Crystal record: CsRbNa2Cd2O4 (C2)

This crystal was derived from RbNaCdO2 (C2/c; itself a constructed crystal) by replacing 50% of the Rb by Cs in an ordered pattern.

How was it computed?
VASP relaxed the cell in PBEsol, with PBE PAW potentials (O, Na_pv, Rb_sv, Cd, Cs_sv), a 520 eV cutoff, Gaussian smearing of 0.02 eV. That geometry also served for G0W0@r2SCAN (VASP). A copy was also relaxed with the machine-learned potential SevenNet-0.

Computing times, on virtual CPUs of a shared Intel Xeon server
Method | k-points | One run
PBEsol (VASP) | 5×5×5 | not given
r2SCAN (VASP) | 5×5×5 | not given
HSE06 (Quantum ESPRESSO) | 3×3×3 | 15 min on 16 CPUs
DD-r2SCANH (VASP) | 3×3×3 | not given
G0W0@r2SCAN (VASP) | 3×3×3 | not given
evGW@r2SCAN (VASP) | 2×2×3 | not given
SevenNet-0 | n/a | under 1 s on 1 CPU
One run is the wall time to compute the 10-atom cell from scratch, at fixed geometry with those k-points, plus any analysis of its bands, orbitals and charges, which differs between methods. One run of DD-r2SCANH (VASP) leaves out the run for its permittivity.

The G0W0@r2SCAN gap is rough, as its basis and k-mesh aren't fully converged.

What does the calculation predict?
Band gap (eV): PBEsol gives 1.32, G0W0@r2SCAN gives 2.84
Formation energy (eV/atom): PBEsol gives −1.201, SevenNet-0 gives −1.185
Volume per atom (Å³): PBEsol gives 18.42, SevenNet-0 gives 19.36
Harmonic-mean electron mass (m_e): PBEsol gives 0.301

In PBEsol the gap is direct; the valence edge is mainly O p. evGW@r2SCAN tends to overestimate gaps. The self-consistent evGW@r2SCAN in the program VASP gives a band gap of 3.33 eV. The hybrid DD-r2SCANH in the program VASP disagrees on the band gap, giving 3.71 eV.

What is known of its stability?
At 0 K, PBEsol finds it unstable against strain.

Where are the atoms?
data_CsRbNa2Cd2O4
_symmetry_space_group_name_H-M 'C2'
_symmetry_Int_Tables_number 5
_cell_length_a 7.335
_cell_length_b 10.2
_cell_length_c 6.127
_cell_angle_alpha 90
_cell_angle_beta 126.51
_cell_angle_gamma 90
loop_
_atom_site_label
_atom_site_fract_x
_atom_site_fract_y
_atom_site_fract_z
O1 0.1785 0.3801 0.3734
O2 0.3246 0.1215 0.1292
Na1 0 0.7731 0.5
Na2 0 0.2269 0
Cs1 0 0.1343 0.5
Rb1 0 0.8629 0
Cd1 0 0.4925 0.5
Cd2 0 0.507 0